Relaxed structures from a DFT study of Nb at the coincidence interface of Mo(110) with TiN(001)

They can include metastable forms and reference structures, such as a clean host or a free molecule. Learned potentials proposed many of the starting structures, and made any amorphous part.

A periodic cell (Mo69N40NbTi40), relaxed in r2SCAN with the first 32 atoms held:
150
Lattice="8.1857 0 0 1.819 10.29 0 0 0 22.2019" pbc="T T T"
N 4.09 0.006 18.455
N 6.087 2.063 18.514
N 3.911 8.24 18.514
N 8.182 0.006 18.633
Ti 6.169 0.065 18.627
Ti 4.034 2.012 18.583
Ti 6.021 4.099 18.626
Ti 3.978 6.204 18.626
Ti 5.964 8.291 18.583
Ti 3.829 10.238 18.627
N 2.019 2.012 18.674
Ti 8.172 2.114 18.725
N 4.009 4.093 18.707
N 8.087 4.115 18.713
Ti 1.993 4.153 18.685
N 1.911 6.188 18.713
N 5.989 6.21 18.707
Ti 8.005 6.15 18.685
Ti 1.826 8.189 18.725
N 7.979 8.291 18.674
Mo 4.085 3.926 20.912
Mo 5.914 6.377 20.912
Mo 2.296 1.406 21.02
Mo 7.702 8.897 21.02
Mo 7.676 1.219 21.227
Mo 5.025 1.287 21.184
Mo 6.89 3.856 21.203
Mo 3.109 6.447 21.203
Mo 4.973 9.016 21.184
Mo 2.322 9.084 21.227
Mo 1.296 3.853 21.275
Mo 8.702 6.45 21.275
Mo 4.089 0.01 1.067
Mo 3.175 2.607 1.114
Mo 5.879 2.585 1.1
Mo 4.997 5.152 1.096
Mo 4.116 7.726 1.101
Mo 6.818 7.7 1.114
Mo 1.368 0.051 1.161
Mo 0.456 2.557 1.172
Mo 2.301 5.148 1.152
Mo 7.694 5.162 1.152
Mo 9.539 7.753 1.173
Mo 8.626 10.26 1.16
Mo 2.284 1.297 3.353
Mo 4.989 1.302 3.356
Mo 7.714 1.3 3.375
Mo 1.356 3.868 3.367
Mo 4.096 3.872 3.355
Mo 6.806 3.872 3.358
Mo 3.186 6.443 3.358
Mo 5.899 6.446 3.356
Mo 8.633 6.448 3.367
Mo 2.278 9.015 3.371
Mo 4.999 9.016 3.359
Mo 7.707 9.022 3.355
Mo 1.362 0.015 5.596
Mo 4.085 0.016 5.573
Mo 6.8 0.018 5.585
Mo 3.179 2.591 5.599
Mo 5.898 2.59 5.578
Mo 8.64 2.585 5.574
Mo 2.273 5.158 5.57
Mo 4.997 5.16 5.596
Mo 7.717 5.161 5.579
Mo 4.097 7.73 5.569
Mo 6.803 7.73 5.599
Mo 9.53 7.734 5.565
Mo 2.291 1.317 7.79
Mo 7.726 1.29 7.807
Mo 5.024 1.357 7.845
Mo 1.338 3.847 7.8
Mo 4.09 3.902 7.829
Mo 6.883 3.882 7.774
Mo 3.111 6.43 7.759
Mo 5.894 6.419 7.83
Mo 8.642 6.477 7.789
Mo 7.704 9.023 7.788
Mo 2.271 9.064 7.755
Mo 4.961 8.974 7.864
Mo 6.385 0.148 9.966
Mo 3.741 2.023 10.043
Mo 8.375 2.433 10.001
Nb 1.664 7.89 9.98
Mo 6.285 8.251 10.024
Mo 3.615 10.187 9.974
Mo 5.728 4.014 10.074
Mo 2.22 4.488 10.09
Mo 7.808 5.76 10.08
Mo 4.259 6.24 10.08
Ti 4.098 0 12.059
Ti 8.185 0.004 12.115
Ti 2.001 2.081 12.134
Ti 6.094 2.056 12.135
Ti 3.921 8.239 12.148
N 2.034 -0.001 12.169
N 6.154 0.008 12.171
N 4.033 2.045 12.209
N 8.153 2.071 12.19
Ti 4.001 4.125 12.212
Ti 8.102 4.109 12.198
Ti 1.903 6.176 12.226
Ti 6.012 6.161 12.212
N 1.857 8.219 12.192
N 5.976 8.244 12.196
Ti 8.001 8.215 12.153
N 1.966 4.135 12.267
N 6.041 4.093 12.254
N 3.971 6.196 12.253
N 8.042 6.153 12.264
N 4.093 0.002 14.246
N 0 0.003 14.288
Ti 2.042 0 14.275
Ti 6.144 0.01 14.28
Ti 4.042 2.046 14.301
N 1.999 2.06 14.317
N 6.095 2.057 14.286
Ti 8.145 2.061 14.301
Ti 6.042 4.105 14.349
Ti 3.964 6.189 14.343
Ti 1.861 8.236 14.292
N 3.911 8.239 14.289
Ti 5.961 8.249 14.297
N 8.006 8.235 14.319
Ti 1.963 4.122 14.363
N 4.002 4.117 14.358
N 8.094 4.118 14.355
N 1.911 6.176 14.361
N 6.004 6.177 14.357
Ti 8.041 6.171 14.36
N 2.041 0.005 16.445
Ti 4.09 0.005 16.442
N 6.141 0.004 16.445
Ti 8.184 0.005 16.487
Ti 1.988 2.053 16.512
N 4.044 2.059 16.452
Ti 6.103 2.052 16.458
N 8.142 2.057 16.485
N 1.951 4.117 16.531
Ti 3.994 4.114 16.534
N 6.05 4.121 16.499
Ti 8.101 4.109 16.512
Ti 1.9 6.189 16.511
N 3.952 6.178 16.497
Ti 6.008 6.186 16.533
N 8.05 6.181 16.529
N 1.859 8.242 16.49
Ti 3.897 8.248 16.458
N 5.957 8.24 16.451
Ti 8.014 8.247 16.51

A periodic cell (Mo69N40NbTi40), relaxed in r2SCAN with the first 32 atoms held:
150
Lattice="8.1857 0 0 1.819 10.29 0 0 0 22.2019" pbc="T T T"
N 4.09 0.006 18.455
N 6.087 2.063 18.514
N 3.911 8.24 18.514
N 8.182 0.006 18.633
Ti 6.169 0.065 18.627
Ti 4.034 2.012 18.583
Ti 6.021 4.099 18.626
Ti 3.978 6.204 18.626
Ti 5.964 8.291 18.583
Ti 3.829 10.238 18.627
N 2.019 2.012 18.674
Ti 8.172 2.114 18.725
N 4.009 4.093 18.707
N 8.087 4.115 18.713
Ti 1.993 4.153 18.685
N 1.911 6.188 18.713
N 5.989 6.21 18.707
Ti 8.005 6.15 18.685
Ti 1.826 8.189 18.725
N 7.979 8.291 18.674
Mo 4.085 3.926 20.912
Mo 5.914 6.377 20.912
Mo 2.296 1.406 21.02
Mo 7.702 8.897 21.02
Mo 7.676 1.219 21.227
Mo 5.025 1.287 21.184
Mo 6.89 3.856 21.203
Mo 3.109 6.447 21.203
Mo 4.973 9.016 21.184
Mo 2.322 9.084 21.227
Mo 1.296 3.853 21.275
Mo 8.702 6.45 21.275
Mo 4.09 0.012 1.068
Mo 3.177 2.611 1.112
Mo 5.88 2.587 1.099
Mo 5 5.157 1.096
Mo 4.117 7.727 1.1
Mo 6.821 7.703 1.114
Mo 1.37 0.052 1.16
Mo 0.457 2.559 1.173
Mo 2.302 5.151 1.153
Mo 7.696 5.165 1.151
Mo 9.541 7.755 1.173
Mo 8.628 10.261 1.159
Mo 2.285 1.299 3.353
Mo 4.992 1.305 3.354
Mo 7.717 1.304 3.372
Mo 1.36 3.873 3.364
Mo 4.095 3.875 3.355
Mo 6.809 3.876 3.359
Mo 3.188 6.447 3.36
Mo 5.9 6.449 3.355
Mo 8.635 6.452 3.369
Mo 2.282 9.018 3.371
Mo 5.005 9.016 3.358
Mo 7.711 9.025 3.355
Mo 1.371 0.019 5.59
Mo 4.084 0.023 5.564
Mo 6.812 0.02 5.579
Mo 0.458 2.588 5.575
Mo 3.18 2.601 5.594
Mo 5.899 2.599 5.567
Mo 2.274 5.168 5.577
Mo 4.999 5.169 5.596
Mo 7.72 5.165 5.576
Mo 4.095 7.738 5.578
Mo 6.811 7.735 5.606
Mo 9.54 7.741 5.572
Mo 2.29 1.315 7.793
Mo 7.739 1.3 7.776
Mo 5.015 1.378 7.81
Mo 1.34 3.861 7.796
Mo 4.086 3.916 7.826
Mo 6.884 3.893 7.776
Mo 3.11 6.446 7.776
Mo 5.897 6.416 7.827
Mo 8.649 6.486 7.812
Mo 7.695 9.012 7.759
Mo 2.259 9.054 7.802
Mo 4.966 8.985 7.863
Nb 6.39 0.145 9.951
Mo 3.748 2.03 10.044
Mo 8.386 2.438 10
Mo 1.66 7.868 9.995
Mo 6.263 8.223 10.035
Mo 3.599 10.174 9.966
Mo 5.729 3.991 10.073
Mo 2.22 4.474 10.089
Mo 7.812 5.758 10.084
Mo 4.268 6.251 10.079
Ti 2 2.076 12.137
Ti 3.912 8.233 12.125
Ti 8.008 8.208 12.135
Ti 1.827 10.285 12.137
Ti 5.911 10.284 12.081
N 6.155 0.004 12.175
N 4.029 2.043 12.212
Ti 6.091 2.056 12.165
N 8.154 2.07 12.191
Ti 3.997 4.125 12.211
Ti 8.102 4.106 12.199
Ti 1.903 6.176 12.196
Ti 6.01 6.152 12.207
N 1.858 8.216 12.191
N 5.974 8.237 12.2
N 3.852 10.283 12.167
N 1.965 4.131 12.272
N 6.04 4.089 12.253
N 3.967 6.193 12.252
N 8.043 6.151 12.262
Ti 6.144 0.003 14.273
Ti 4.04 2.045 14.298
N 1.998 2.057 14.319
N 6.094 2.054 14.294
Ti 8.146 2.059 14.3
Ti 3.962 6.188 14.345
Ti 1.861 8.228 14.3
N 3.91 8.235 14.284
Ti 5.96 8.242 14.294
N 8.005 8.231 14.316
N 1.819 10.289 14.292
Ti 3.86 10.283 14.278
N 5.911 10.288 14.251
Ti 1.962 4.123 14.364
N 4 4.116 14.359
Ti 6.041 4.105 14.351
N 8.094 4.115 14.356
N 1.91 6.174 14.353
N 6.003 6.174 14.355
Ti 8.042 6.169 14.36
N 2.041 0.004 16.446
Ti 4.09 0.003 16.442
N 6.141 0.002 16.45
N 5.957 8.239 16.449
Ti 8.184 0.002 16.484
Ti 1.988 2.052 16.514
N 4.043 2.058 16.452
Ti 6.102 2.051 16.457
N 8.142 2.056 16.485
N 1.951 4.116 16.532
Ti 3.993 4.113 16.534
N 6.049 4.12 16.499
Ti 8.101 4.108 16.513
Ti 1.9 6.189 16.51
N 3.951 6.177 16.497
Ti 6.008 6.184 16.532
N 8.05 6.18 16.529
N 1.859 8.24 16.485
Ti 3.898 8.246 16.459
Ti 8.012 8.245 16.513

A periodic cell (Mo69N40NbTi40), relaxed in r2SCAN with the first 32 atoms held:
150
Lattice="8.1857 0 0 1.819 10.29 0 0 0 22.2019" pbc="T T T"
N 4.09 0.006 18.455
N 6.087 2.063 18.514
N 3.911 8.24 18.514
N 8.182 0.006 18.633
Ti 6.169 0.065 18.627
Ti 4.034 2.012 18.583
Ti 6.021 4.099 18.626
Ti 3.978 6.204 18.626
Ti 5.964 8.291 18.583
Ti 3.829 10.238 18.627
N 2.019 2.012 18.674
Ti 8.172 2.114 18.725
N 4.009 4.093 18.707
N 8.087 4.115 18.713
Ti 1.993 4.153 18.685
N 1.911 6.188 18.713
N 5.989 6.21 18.707
Ti 8.005 6.15 18.685
Ti 1.826 8.189 18.725
N 7.979 8.291 18.674
Mo 4.085 3.926 20.912
Mo 5.914 6.377 20.912
Mo 2.296 1.406 21.02
Mo 7.702 8.897 21.02
Mo 7.676 1.219 21.227
Mo 5.025 1.287 21.184
Mo 6.89 3.856 21.203
Mo 3.109 6.447 21.203
Mo 4.973 9.016 21.184
Mo 2.322 9.084 21.227
Mo 1.296 3.853 21.275
Mo 8.702 6.45 21.275
Mo 4.09 0.013 1.067
Mo 3.176 2.61 1.113
Mo 5.879 2.588 1.099
Mo 4.999 5.155 1.096
Mo 4.116 7.727 1.1
Mo 6.82 7.702 1.112
Mo 1.369 0.053 1.159
Mo 0.456 2.56 1.175
Mo 2.301 5.149 1.153
Mo 7.695 5.164 1.152
Mo 9.54 7.755 1.172
Mo 8.627 10.262 1.158
Mo 2.284 1.301 3.352
Mo 4.993 1.306 3.357
Mo 7.714 1.306 3.369
Mo 1.359 3.873 3.367
Mo 4.095 3.875 3.358
Mo 6.807 3.877 3.362
Mo 3.187 6.445 3.359
Mo 5.898 6.449 3.355
Mo 8.635 6.45 3.365
Mo 2.278 9.021 3.369
Mo 5.001 9.019 3.354
Mo 7.709 9.026 3.354
Mo 1.36 0.03 5.584
Mo 4.083 0.029 5.56
Mo 6.806 0.02 5.589
Mo 0.457 2.589 5.576
Mo 3.184 2.6 5.602
Mo 5.9 2.595 5.58
Mo 2.269 5.17 5.58
Mo 4.997 5.168 5.604
Mo 7.717 5.167 5.576
Mo 4.086 7.739 5.564
Mo 6.808 7.728 5.588
Mo 9.535 7.74 5.568
Mo 7.721 9.046 7.749
Mo 2.291 1.316 7.796
Mo 7.739 1.3 7.801
Mo 1.333 3.862 7.797
Mo 4.084 3.903 7.834
Mo 6.883 3.896 7.78
Mo 3.096 6.444 7.776
Mo 5.88 6.425 7.816
Mo 8.632 6.506 7.813
Mo 4.944 8.996 7.789
Mo 2.262 9.056 7.798
Mo 5.03 1.353 7.857
Mo 6.429 0.16 9.966
Mo 3.756 2.002 10.049
Mo 8.375 2.427 10.005
Mo 1.651 7.875 9.987
Nb 6.273 8.257 9.992
Mo 3.599 10.18 9.971
Mo 5.724 4.005 10.078
Mo 2.225 4.466 10.095
Mo 7.864 5.733 10.091
Mo 4.231 6.221 10.092
Ti 4.095 -0.001 12.094
Ti 6.097 2.048 12.133
Ti 2.003 2.075 12.13
Ti 3.919 8.234 12.136
Ti 8.017 8.207 12.147
Ti 1.823 10.285 12.11
N 6.161 0.002 12.168
N 4.037 2.038 12.213
N 8.156 2.064 12.196
Ti 4.003 4.114 12.222
Ti 8.103 4.099 12.209
Ti 1.906 6.175 12.197
Ti 6.015 6.151 12.216
N 1.863 8.217 12.185
N 5.981 8.239 12.198
N 3.851 10.285 12.172
N 1.969 4.127 12.275
N 6.044 4.086 12.255
N 8.05 6.146 12.259
N 3.968 6.19 12.252
Ti 6.148 0.003 14.273
Ti 4.043 2.042 14.304
N 2 2.055 14.32
N 6.097 2.052 14.288
Ti 8.148 2.055 14.305
Ti 6.044 4.101 14.349
Ti 3.964 6.185 14.341
Ti 1.863 8.229 14.299
N 3.912 8.234 14.286
Ti 5.965 8.242 14.288
N 8.008 8.23 14.318
N 1.821 10.287 14.287
Ti 3.86 10.284 14.276
N 5.915 10.288 14.252
Ti 1.964 4.12 14.366
N 4.003 4.114 14.361
N 8.096 4.114 14.358
N 1.913 6.172 14.355
N 6.006 6.172 14.356
Ti 8.046 6.167 14.355
N 2.042 0.003 16.445
Ti 4.091 0.002 16.441
N 6.142 0.002 16.444
Ti 8.185 0.001 16.488
Ti 6.104 2.049 16.46
Ti 1.989 2.051 16.515
N 4.045 2.057 16.453
N 8.143 2.055 16.487
N 1.952 4.115 16.533
Ti 3.995 4.113 16.532
N 6.051 4.118 16.499
Ti 8.102 4.107 16.511
Ti 1.901 6.188 16.512
N 3.953 6.177 16.496
Ti 6.009 6.184 16.533
N 8.052 6.179 16.528
N 1.86 8.24 16.485
Ti 3.899 8.245 16.458
N 5.958 8.237 16.453
Ti 8.014 8.244 16.511

A periodic cell (Mo69N40NbTi40), relaxed in r2SCAN with the first 32 atoms held:
150
Lattice="8.1857 0 0 1.819 10.29 0 0 0 22.2019" pbc="T T T"
N 4.09 0.006 18.455
N 6.087 2.063 18.514
N 3.911 8.24 18.514
N 8.182 0.006 18.633
Ti 6.169 0.065 18.627
Ti 4.034 2.012 18.583
Ti 6.021 4.099 18.626
Ti 3.978 6.204 18.626
Ti 5.964 8.291 18.583
Ti 3.829 10.238 18.627
N 2.019 2.012 18.674
Ti 8.172 2.114 18.725
N 4.009 4.093 18.707
N 8.087 4.115 18.713
Ti 1.993 4.153 18.685
N 1.911 6.188 18.713
N 5.989 6.21 18.707
Ti 8.005 6.15 18.685
Ti 1.826 8.189 18.725
N 7.979 8.291 18.674
Mo 4.085 3.926 20.912
Mo 5.914 6.377 20.912
Mo 2.296 1.406 21.02
Mo 7.702 8.897 21.02
Mo 7.676 1.219 21.227
Mo 5.025 1.287 21.184
Mo 6.89 3.856 21.203
Mo 3.109 6.447 21.203
Mo 4.973 9.016 21.184
Mo 2.322 9.084 21.227
Mo 1.296 3.853 21.275
Mo 8.702 6.45 21.275
Mo 4.09 0.009 1.069
Mo 3.176 2.605 1.114
Mo 5.879 2.583 1.1
Mo 4.998 5.152 1.096
Mo 4.117 7.725 1.099
Mo 6.82 7.7 1.113
Mo 1.368 0.049 1.162
Mo 0.457 2.555 1.173
Mo 2.302 5.147 1.152
Mo 7.695 5.161 1.151
Mo 9.539 7.753 1.172
Mo 8.626 10.26 1.159
Mo 2.286 1.295 3.356
Mo 4.991 1.298 3.359
Mo 7.715 1.299 3.374
Mo 1.359 3.865 3.365
Mo 4.098 3.869 3.355
Mo 6.808 3.869 3.358
Mo 3.185 6.444 3.357
Mo 5.899 6.446 3.354
Mo 8.635 6.446 3.364
Mo 2.281 9.018 3.368
Mo 5.001 9.014 3.357
Mo 7.71 9.02 3.358
Mo 1.363 0.015 5.596
Mo 4.087 0.015 5.576
Mo 6.806 0.011 5.596
Mo 0.459 2.58 5.574
Mo 3.182 2.589 5.601
Mo 5.899 2.587 5.581
Mo 2.28 5.156 5.567
Mo 4.994 5.16 5.589
Mo 7.716 5.152 5.562
Mo 4.091 7.732 5.571
Mo 6.803 7.73 5.591
Mo 9.533 7.733 5.576
Mo 8.674 6.494 7.735
Mo 2.289 1.307 7.8
Mo 5.027 1.346 7.849
Mo 7.728 1.283 7.81
Mo 1.331 3.848 7.796
Mo 4.082 3.905 7.826
Mo 6.878 3.887 7.765
Mo 3.118 6.439 7.781
Mo 5.895 6.414 7.808
Mo 4.96 8.974 7.843
Mo 7.702 9.015 7.806
Mo 2.267 9.053 7.8
Mo 6.395 0.155 9.964
Mo 3.756 2.028 10.043
Mo 8.372 2.445 10.003
Nb 7.828 5.801 10.048
Mo 1.67 7.877 10.001
Mo 6.225 8.282 10.045
Mo 3.617 10.144 9.972
Mo 5.716 3.98 10.078
Mo 2.21 4.461 10.098
Mo 4.289 6.26 10.075
Ti 0.002 0.004 12.1
Ti 4.092 0.005 12.07
Ti 2.002 2.077 12.128
Ti 6.096 2.05 12.136
Ti 3.915 8.239 12.124
Ti 8.003 8.215 12.127
N 6.155 0.004 12.171
N 4.034 2.046 12.214
N 8.153 2.072 12.189
Ti 4.002 4.128 12.219
Ti 8.101 4.104 12.233
Ti 1.91 6.184 12.198
Ti 6.001 6.162 12.224
N 1.855 8.224 12.187
N 5.971 8.249 12.212
N 3.851 10.288 12.175
N 1.968 4.133 12.271
N 6.039 4.091 12.256
N 3.968 6.198 12.252
N 8.041 6.153 12.259
N 4.093 0.003 14.249
Ti 6.146 0.006 14.279
N 8.185 0.002 14.283
Ti 4.041 2.045 14.304
N 1.998 2.06 14.318
N 6.095 2.056 14.288
Ti 8.147 2.057 14.305
Ti 6.04 4.105 14.349
Ti 3.959 6.192 14.348
Ti 1.858 8.237 14.295
N 3.909 8.239 14.284
Ti 5.962 8.25 14.298
N 8.005 8.235 14.314
Ti 3.858 10.287 14.28
Ti 1.964 4.124 14.362
N 4.001 4.118 14.36
N 8.094 4.117 14.36
N 1.91 6.178 14.355
N 6.002 6.177 14.359
Ti 8.043 6.174 14.353
N 2.041 0.006 16.447
Ti 4.09 0.005 16.441
N 6.141 0.004 16.446
Ti 8.184 0.004 16.485
Ti 1.989 2.053 16.513
N 4.044 2.06 16.454
Ti 6.103 2.052 16.459
N 8.142 2.057 16.488
N 1.951 4.118 16.53
Ti 3.994 4.115 16.532
N 6.049 4.121 16.499
Ti 8.101 4.109 16.506
Ti 1.899 6.191 16.513
N 3.951 6.179 16.498
Ti 6.008 6.186 16.532
N 8.05 6.182 16.532
N 1.858 8.242 16.483
Ti 3.897 8.248 16.459
N 5.957 8.24 16.451
Ti 8.013 8.246 16.512

A periodic cell (Mo69N40NbTi40), relaxed in r2SCAN with the first 32 atoms held:
150
Lattice="8.1857 0 0 1.819 10.29 0 0 0 22.2019" pbc="T T T"
N 4.09 0.006 18.455
N 6.087 2.063 18.514
N 3.911 8.24 18.514
N 8.182 0.006 18.633
Ti 6.169 0.065 18.627
Ti 4.034 2.012 18.583
Ti 6.021 4.099 18.626
Ti 3.978 6.204 18.626
Ti 5.964 8.291 18.583
Ti 3.829 10.238 18.627
N 2.019 2.012 18.674
Ti 8.172 2.114 18.725
N 4.009 4.093 18.707
N 8.087 4.115 18.713
Ti 1.993 4.153 18.685
N 1.911 6.188 18.713
N 5.989 6.21 18.707
Ti 8.005 6.15 18.685
Ti 1.826 8.189 18.725
N 7.979 8.291 18.674
Mo 4.085 3.926 20.912
Mo 5.914 6.377 20.912
Mo 2.296 1.406 21.02
Mo 7.702 8.897 21.02
Mo 7.676 1.219 21.227
Mo 5.025 1.287 21.184
Mo 6.89 3.856 21.203
Mo 3.109 6.447 21.203
Mo 4.973 9.016 21.184
Mo 2.322 9.084 21.227
Mo 1.296 3.853 21.275
Mo 8.702 6.45 21.275
Mo 4.091 0.001 1.07
Mo 3.179 2.598 1.116
Mo 5.882 2.575 1.103
Mo 5.002 5.143 1.099
Mo 4.119 7.716 1.1
Mo 6.822 7.692 1.116
Mo 1.371 0.041 1.163
Mo 0.458 2.546 1.176
Mo 2.304 5.138 1.152
Mo 7.698 5.153 1.154
Mo 9.543 7.744 1.174
Mo 8.629 10.25 1.161
Mo 2.288 1.279 3.357
Mo 4.997 1.282 3.36
Mo 7.72 1.281 3.374
Mo 1.364 3.847 3.371
Mo 6.809 3.85 3.367
Mo 4.099 3.852 3.358
Mo 3.192 6.424 3.359
Mo 5.904 6.426 3.36
Mo 8.64 6.426 3.366
Mo 2.284 8.998 3.374
Mo 5.01 8.998 3.361
Mo 7.715 9.002 3.356
Mo 0.464 2.56 5.574
Mo 3.197 2.56 5.612
Mo 5.913 2.565 5.58
Mo 2.279 5.135 5.577
Mo 5.003 5.135 5.599
Mo 7.728 5.135 5.579
Mo 4.099 7.699 5.574
Mo 6.818 7.698 5.596
Mo 9.544 7.707 5.571
Mo 3.189 10.275 5.583
Mo 5.905 10.275 5.572
Mo 8.625 10.279 5.603
Mo 7.764 1.236 7.803
Mo 2.262 1.273 7.793
Mo 1.354 3.812 7.814
Mo 4.091 3.905 7.835
Mo 6.899 3.862 7.783
Mo 3.115 6.402 7.773
Mo 5.914 6.389 7.832
Mo 8.666 6.452 7.802
Mo 4.961 8.927 7.836
Mo 2.271 9.002 7.801
Mo 7.722 8.957 7.79
Nb 5.027 1.31 7.963
Mo 6.529 0.028 9.988
Mo 8.323 2.45 9.992
Mo 1.645 7.877 10.014
Mo 6.254 8.295 10.034
Mo 3.632 10.131 9.962
Mo 3.604 2.134 10.06
Mo 5.734 4.074 10.084
Mo 2.163 4.558 10.092
Mo 7.785 5.829 10.095
Mo 4.269 6.3 10.077
Ti 4.083 0.019 12.045
Ti 0.006 0.01 12.116
Ti 1.982 2.099 12.126
Ti 6.085 2.069 12.112
Ti 7.999 8.222 12.139
Ti 3.912 8.253 12.134
N 2.029 0.014 12.172
N 6.151 0.022 12.153
N 4.021 2.062 12.187
N 8.139 2.084 12.186
Ti 8.088 4.128 12.191
Ti 3.987 4.155 12.215
Ti 1.896 6.199 12.216
Ti 6 6.186 12.213
N 1.853 8.234 12.201
N 5.97 8.263 12.208
N 6.028 4.111 12.252
N 1.949 4.155 12.269
N 3.959 6.215 12.255
N 8.033 6.173 12.275
N 4.088 0.015 14.238
Ti 2.037 0.01 14.275
Ti 6.138 0.02 14.267
N 8.178 0.014 14.287
N 1.993 2.071 14.316
Ti 4.037 2.058 14.287
N 6.088 2.068 14.274
Ti 8.136 2.072 14.294
Ti 6.035 4.115 14.343
Ti 1.855 8.245 14.308
N 8 8.247 14.317
N 3.905 8.251 14.289
Ti 5.957 8.263 14.3
Ti 1.954 4.134 14.362
N 3.994 4.129 14.356
N 8.086 4.129 14.353
N 1.905 6.188 14.361
Ti 3.957 6.2 14.351
N 5.997 6.188 14.358
Ti 8.035 6.183 14.367
N 2.039 0.011 16.445
Ti 4.088 0.012 16.44
N 6.138 0.01 16.442
N 4.041 2.064 16.448
Ti 8.181 0.012 16.483
Ti 1.986 2.058 16.511
Ti 6.1 2.057 16.458
N 8.139 2.063 16.482
N 1.948 4.123 16.53
Ti 3.991 4.117 16.529
N 6.047 4.125 16.496
Ti 8.098 4.113 16.512
Ti 1.897 6.195 16.511
N 3.949 6.184 16.499
Ti 6.005 6.191 16.533
N 8.047 6.188 16.532
N 1.856 8.248 16.488
N 5.954 8.246 16.45
Ti 3.896 8.254 16.459
Ti 8.01 8.254 16.509

A periodic cell (Mo69N40NbTi40), relaxed in r2SCAN with the first 32 atoms held:
150
Lattice="8.1857 0 0 1.819 10.29 0 0 0 22.2019" pbc="T T T"
N 4.09 0.006 18.455
N 6.087 2.063 18.514
N 3.911 8.24 18.514
N 8.182 0.006 18.633
Ti 6.169 0.065 18.627
Ti 4.034 2.012 18.583
Ti 6.021 4.099 18.626
Ti 3.978 6.204 18.626
Ti 5.964 8.291 18.583
Ti 3.829 10.238 18.627
N 2.019 2.012 18.674
Ti 8.172 2.114 18.725
N 4.009 4.093 18.707
N 8.087 4.115 18.713
Ti 1.993 4.153 18.685
N 1.911 6.188 18.713
N 5.989 6.21 18.707
Ti 8.005 6.15 18.685
Ti 1.826 8.189 18.725
N 7.979 8.291 18.674
Mo 4.085 3.926 20.912
Mo 5.914 6.377 20.912
Mo 2.296 1.406 21.02
Mo 7.702 8.897 21.02
Mo 7.676 1.219 21.227
Mo 5.025 1.287 21.184
Mo 6.89 3.856 21.203
Mo 3.109 6.447 21.203
Mo 4.973 9.016 21.184
Mo 2.322 9.084 21.227
Mo 1.296 3.853 21.275
Mo 8.702 6.45 21.275
Mo 4.089 0.013 1.068
Mo 3.175 2.61 1.113
Mo 5.878 2.588 1.099
Mo 4.997 5.157 1.095
Mo 4.115 7.729 1.101
Mo 6.819 7.705 1.113
Mo 1.368 0.053 1.161
Mo 0.456 2.56 1.173
Mo 2.301 5.152 1.152
Mo 7.693 5.167 1.151
Mo 9.539 7.757 1.173
Mo 8.626 10.263 1.159
Mo 2.283 1.301 3.354
Mo 4.988 1.307 3.357
Mo 7.713 1.305 3.372
Mo 1.356 3.874 3.363
Mo 4.092 3.879 3.354
Mo 6.805 3.878 3.355
Mo 3.183 6.452 3.358
Mo 5.897 6.454 3.356
Mo 8.632 6.457 3.366
Mo 2.277 9.023 3.373
Mo 4.999 9.021 3.361
Mo 7.707 9.028 3.358
Mo 1.361 0.029 5.596
Mo 4.083 0.024 5.575
Mo 6.802 0.023 5.593
Mo 3.177 2.602 5.593
Mo 5.896 2.593 5.567
Mo 8.642 2.591 5.566
Mo 2.269 5.175 5.57
Mo 4.992 5.175 5.587
Mo 7.716 5.172 5.568
Mo 4.088 7.744 5.576
Mo 6.803 7.737 5.604
Mo 9.53 7.749 5.578
Mo 6.902 3.913 7.726
Mo 2.277 1.315 7.789
Mo 7.72 1.3 7.809
Mo 5.021 1.373 7.842
Mo 1.337 3.861 7.796
Mo 4.067 3.911 7.797
Mo 3.1 6.445 7.77
Mo 5.893 6.429 7.828
Mo 8.645 6.504 7.8
Mo 7.699 9.036 7.801
Mo 2.257 9.059 7.804
Mo 4.958 8.989 7.855
Mo 6.389 0.176 9.963
Mo 3.732 1.987 10.05
Mo 8.383 2.42 10.009
Mo 1.662 7.854 9.992
Mo 6.273 8.251 10.021
Mo 3.607 10.164 9.972
Nb 5.756 3.958 10.065
Mo 2.256 4.455 10.089
Mo 7.842 5.777 10.083
Mo 4.241 6.266 10.082
Ti 2.007 2.072 12.147
Ti 3.915 8.237 12.128
Ti 8.011 8.212 12.116
Ti 1.824 10.284 12.095
Ti 5.918 10.277 12.067
N 4.036 2.033 12.214
Ti 6.103 2.029 12.176
N 8.161 2.061 12.196
Ti 4.001 4.122 12.228
Ti 8.104 4.103 12.2
Ti 1.909 6.177 12.19
Ti 6.012 6.161 12.21
N 1.858 8.217 12.188
N 5.978 8.237 12.199
N 3.855 10.281 12.176
N 7.977 10.284 12.172
N 1.968 4.13 12.272
N 6.042 4.082 12.257
N 3.969 6.194 12.254
N 8.048 6.15 12.257
N 5.915 10.286 14.249
Ti 4.043 2.04 14.3
N 2.001 2.055 14.321
N 6.098 2.05 14.296
Ti 8.15 2.055 14.305
Ti 6.044 4.103 14.342
Ti 3.963 6.187 14.342
Ti 1.861 8.23 14.299
N 3.912 8.234 14.283
Ti 5.965 8.242 14.295
N 8.007 8.229 14.311
N 1.822 10.286 14.286
Ti 3.861 10.281 14.281
Ti 7.969 10.288 14.285
Ti 1.963 4.122 14.362
N 4.003 4.114 14.364
N 8.097 4.114 14.358
N 1.912 6.174 14.352
N 6.006 6.173 14.354
Ti 8.045 6.169 14.354
N 2.042 0.003 16.447
Ti 4.091 0.002 16.442
N 6.143 0.001 16.448
N 5.958 8.237 16.45
Ti 0 0.001 16.489
Ti 1.989 2.052 16.511
N 4.045 2.057 16.453
Ti 6.104 2.05 16.455
N 8.143 2.055 16.487
N 1.952 4.116 16.531
Ti 3.995 4.114 16.535
N 6.051 4.119 16.501
Ti 8.102 4.108 16.514
Ti 1.901 6.188 16.512
N 3.953 6.177 16.496
Ti 6.009 6.183 16.532
N 8.051 6.18 16.527
N 1.86 8.24 16.484
Ti 3.899 8.245 16.457
Ti 8.014 8.243 16.511
